Relaxed structures: R-3m RbTbS2(10-14) on R3m BaTiO3(11-20)

2 cells of RbTbS2(10-14) on 3 of BaTiO3(11-20), with [1-210] along [1-10-1]; the film is strained by −1.5% and −5.0% in the plane and +1.6% along its normal. The learned potential PET-MAD placed the film on the substrate, for up to three pairs of terminations. DFT then relaxed up to 6 Å on each side of the interface, with the rest of the substrate held and the rest of the film rigid, and the same atoms of each slab alone.

The interface (21 Ba, 63 O, 14 Rb, 28 S, 14 Tb and 21 Ti atoms), relaxed in r2SCAN+rVV10:
161
Lattice="4.0016 0 0 0.046 16.9934 0 0 0 53.76" pbc="T T F"
O 1.975 4.232 6.674
O 1.99 9.896 6.674
O 2.006 15.561 6.674
Ba 3.998 5.642 7.706
Ba 4.013 11.307 7.706
Ba 4.028 16.971 7.706
O 3.96 2.667 7.85
O 3.976 8.331 7.85
O 3.991 13.996 7.85
Ti 2.004 3.031 7.929
Ti 2.02 8.695 7.929
Ti 2.035 14.36 7.929
O 1.957 1.244 9.19
O 1.973 6.909 9.19
O 1.988 12.573 9.19
O 1.97 4.158 9.341
O 1.986 9.822 9.341
O 2.001 15.487 9.341
Ti 2.058 0.079 10.648
Ti 2.073 5.744 10.648
Ti 2.089 11.408 10.648
Ba 4.006 2.823 10.704
O 3.941 5.612 10.651
Ba 4.021 8.488 10.704
O 3.956 11.277 10.651
Ba 4.037 14.152 10.704
O 3.971 16.941 10.651
O 1.961 1.338 12.069
O 1.969 4.17 12.104
O 1.977 7.002 12.069
O 1.984 9.834 12.104
O 1.992 12.666 12.069
O 2 15.499 12.104
O 3.941 2.771 13.5
Ti 2.047 2.886 13.5
Ba 4.014 5.661 13.5
O 3.957 8.436 13.5
Ti 2.062 8.551 13.5
Ba 4.03 11.325 13.5
O 3.972 14.1 13.5
Ti 2.077 14.215 13.5
Ba 4.045 16.99 13.5
O 1.961 1.338 14.931
O 1.969 4.17 14.896
O 1.977 7.002 14.931
O 1.984 9.834 14.896
O 1.992 12.666 14.931
O 2 15.499 14.896
Ti 2.039 0.054 16.327
Ba 4.007 2.829 16.327
O 3.949 5.604 16.327
Ti 2.054 5.718 16.327
Ba 4.022 8.493 16.327
O 3.964 11.268 16.327
Ti 2.07 11.383 16.327
Ba 4.037 14.157 16.327
O 3.979 16.933 16.327
O 1.961 1.338 17.723
O 1.977 7.002 17.723
O 1.992 12.666 17.723
O 1.969 4.17 17.758
O 1.984 9.834 17.758
O 2 15.499 17.758
O 3.941 2.771 19.154
Ti 2.047 2.886 19.154
Ba 4.014 5.661 19.154
O 3.957 8.436 19.154
Ti 2.062 8.551 19.154
Ba 4.03 11.325 19.154
O 3.972 14.1 19.154
Ti 2.077 14.215 19.154
Ba 4.045 16.99 19.154
O 1.982 9.821 20.537
O 1.999 15.509 20.526
O 1.958 1.345 20.566
O 1.968 4.159 20.574
O 1.994 12.68 20.602
O 1.969 7.001 20.651
Ti 2.098 -0.002 21.935
Ba 0.014 2.809 21.93
O 3.958 16.943 21.916
O 3.926 5.604 22.032
Ba 4.019 8.467 21.972
O 3.956 11.254 21.972
Ti 2.09 11.397 21.991
Ba 0.042 14.142 21.962
Ti 2.052 5.701 22.059
O 1.947 1.314 23.348
O 1.998 15.531 23.273
O 1.991 9.824 23.371
O 1.988 12.569 23.432
O 1.937 4.279 23.536
O 1.952 6.945 23.52
Ti 2.067 2.612 24.621
O 3.919 2.797 24.617
O 3.985 14.043 24.647
Ti 2.057 14.345 24.647
Ti 2.058 8.669 24.744
Ba 3.985 5.544 24.832
O 3.935 8.326 24.819
Ba 4.016 11.348 24.95
Ba 4.031 16.988 25.45
O 2.005 15.395 26.022
O 1.966 9.852 26.102
O 1.937 1.685 26.164
S 3.939 4.074 27.783
S 3.962 12.277 27.899
Tb 1.937 2.236 28.308
Tb 1.962 10.467 28.327
Rb 1.971 14.756 28.591
S 3.937 0.364 28.673
Rb 1.95 6.319 28.73
S 3.959 8.667 28.756
S 1.938 2.353 31.139
S 1.96 10.802 31.139
Tb 3.936 0.515 31.445
Rb 3.97 13.22 31.407
Rb 3.947 4.738 31.501
Tb 3.958 8.992 31.482
S 1.979 15.671 31.749
S 1.955 7.147 31.791
S 3.934 0.609 34.255
S 3.957 9.105 34.255
Rb 1.942 3.037 34.514
Tb 1.955 7.287 34.512
Rb 1.965 11.534 34.514
Tb 1.978 15.783 34.512
S 3.953 5.465 34.774
S 3.976 13.962 34.774
S 1.952 7.351 37.296
S 1.975 15.848 37.296
Rb 3.939 1.282 37.555
Tb 3.951 5.532 37.553
Rb 3.962 9.779 37.555
Tb 3.974 14.029 37.553
S 1.948 3.711 37.815
S 1.971 12.207 37.815
S 3.948 5.597 40.337
S 3.971 14.093 40.337
Tb 1.945 3.778 40.594
Rb 1.956 8.025 40.596
Tb 1.968 12.274 40.594
Rb 1.979 16.521 40.596
S 3.944 1.956 40.856
S 3.967 10.453 40.856
S 1.944 3.879 43.371
S 1.967 12.376 43.371
Tb 3.943 2.093 43.628
Tb 3.966 10.589 43.628
Rb 3.951 6.262 43.691
Rb 3.974 14.759 43.691
S 1.941 0.223 43.788
S 1.964 8.719 43.788
Tb 1.939 0.202 46.43
S 3.942 2.082 46.4
Tb 1.962 8.699 46.43
S 3.965 10.578 46.4
S 3.96 7.012 46.935
S 3.984 15.509 46.935
Rb 1.947 4.505 47.099
Rb 1.97 13.002 47.099

The strained slab of R-3m RbTbS2(10-14) alone (14 Rb, 28 S and 14 Tb atoms), relaxed in r2SCAN+rVV10:
56
Lattice="4.0016 0 0 0.046 16.9934 0 0 0 33.6" pbc="T T F"
Rb 1.949 6.544 7.251
Rb 1.973 15.039 7.256
S 3.94 4.043 7.409
S 3.964 12.539 7.412
S 3.936 0.459 7.948
Tb 1.938 2.342 7.921
S 3.959 8.955 7.948
Tb 1.961 10.839 7.922
S 1.937 2.335 10.558
S 1.96 10.831 10.559
Tb 3.935 0.454 10.726
Rb 3.948 4.785 10.679
Tb 3.958 8.95 10.726
Rb 3.971 13.281 10.683
S 1.955 7.161 10.977
S 1.978 15.658 10.976
S 3.935 0.599 13.504
S 3.958 9.095 13.504
Rb 1.943 3.027 13.763
Tb 1.955 7.276 13.76
Rb 1.966 11.523 13.763
Tb 1.978 15.773 13.76
S 3.954 5.455 14.023
S 3.977 13.952 14.023
S 1.952 7.341 16.545
S 1.975 15.838 16.545
Rb 3.939 1.272 16.804
Tb 3.951 5.522 16.801
Rb 3.962 9.769 16.804
Tb 3.974 14.019 16.801
S 1.948 3.7 17.064
S 1.971 12.197 17.064
S 3.948 5.587 19.586
S 3.971 14.083 19.586
Tb 1.946 3.768 19.843
Rb 1.956 8.014 19.845
Tb 1.969 12.264 19.843
Rb 1.979 16.511 19.845
S 3.944 1.946 20.105
S 3.967 10.443 20.105
S 1.944 3.869 22.619
S 1.967 12.366 22.619
Tb 3.944 2.083 22.876
Rb 3.952 6.252 22.94
Tb 3.967 10.579 22.876
Rb 3.975 14.749 22.94
S 1.941 0.212 23.036
S 1.964 8.709 23.036
S 3.942 2.071 25.648
S 3.965 10.568 25.648
Tb 1.94 0.192 25.678
Tb 1.963 8.688 25.678
S 3.961 7.002 26.183
S 3.984 15.499 26.183
Rb 1.948 4.495 26.347
Rb 1.971 12.991 26.347
